Relaxed surfaces of CsBrSe4Hf8Si8P4Cu4 (Cmmm)

Miller indices refer to the conventional cell with roughly a = 5.0 Å, b = 43.6 Å, c = 5.0 Å. A slab's termination, or an adsorbate's site, needn't be the most stable one. Unless it was free, the lattice is the bulk crystal's, which may come from another functional.

A (061) slab (3 Br, 3 Cs, 12 Cu, 24 Hf, 12 P, 12 Se and 24 Si atoms), relaxed in r2SCAN+rVV10 with the first 33 atoms held:
90
Lattice="4.9841 0 0 -2.4921 26.7391 0 0 0 29.4772" pbc="T T F"
Se 2.492 8.839 12.324
Cs 2.492 12.781 12.672
Hf 0 7.882 12.97
Se 2.492 16.722 13.019
Si 1.246 5.415 13.132
Si 3.739 5.415 13.132
Hf 0 2.938 13.299
P 0 24.8 13.584
Cu 1.246 0.109 13.705
Cu 3.738 0.109 13.705
P 2.492 2.158 13.826
Hf 2.492 24.017 14.112
Si -1.246 21.543 14.279
Si 1.246 21.543 14.279
Se 0 10.235 14.391
Hf 2.492 19.095 14.426
Br 0 14.177 14.739
Hf 2.492 9.258 15.051
Se 0 18.118 15.086
Si 1.246 6.81 15.198
Si 3.739 6.81 15.198
Hf 2.492 4.336 15.365
P 2.492 26.195 15.651
Cu 1.246 1.505 15.772
Cu 3.738 1.505 15.772
P 0 3.553 15.893
Hf 0 25.415 16.178
Si -1.246 22.938 16.345
Si 1.246 22.938 16.345
Se 2.492 11.631 16.458
Hf 0 20.471 16.507
Cs 2.492 15.572 16.806
Se 2.492 19.514 17.153
Se 2.492 5.979 8.216
Cs 2.492 9.91 8.701
Si 1.237 2.584 8.943
Si 3.747 2.584 8.943
Hf 0 5.044 8.918
Hf 0 0.139 9.393
P 0 22.101 9.366
Cu -1.245 24.074 9.545
Cu 1.245 24.074 9.545
P 0 26.056 9.476
Si -1.227 18.903 10.043
Si 1.227 18.903 10.043
Hf 2.492 21.396 10.012
Se 0 7.431 10.256
Br 0 11.571 10.299
Se 0 15.662 10.428
Hf 2.492 16.595 10.477
Hf 2.492 6.445 10.905
Si 1.242 3.967 11.043
Si 3.742 3.967 11.043
Hf 2.492 1.506 11.235
P 2.492 23.463 11.501
Cu -1.224 25.475 11.626
Cu 1.224 25.475 11.626
P 0 0.782 11.793
Hf 0 22.664 12.034
Si -1.255 20.178 12.16
Si 1.255 20.178 12.16
Hf 0 17.775 12.347
Hf 0 10.597 17.134
Si 1.255 8.192 17.315
Si 3.729 8.192 17.315
Hf 0 5.698 17.439
P 2.492 0.84 17.678
Cu 1.225 2.887 17.846
Cu 3.759 2.887 17.846
P 2.492 4.903 17.973
Hf 0 0.113 18.233
Br 0 17.677 18.402
Si -1.245 24.39 18.428
Si 1.245 24.39 18.428
Hf 2.492 21.864 18.594
Hf 2.492 11.771 19.003
Se 0 12.722 19.03
Se 0 20.991 19.23
Si 1.225 9.464 19.432
Si 3.759 9.464 19.432
Hf 2.492 6.971 19.459
Cu 1.244 4.295 19.924
Cu 3.741 4.295 19.924
P 0 2.312 19.993
Hf 2.492 1.486 20.079
P 0 6.27 20.103
Si -1.237 25.795 20.526
Si 1.237 25.795 20.526
Hf 0 23.317 20.57
Se 2.492 22.475 21.25
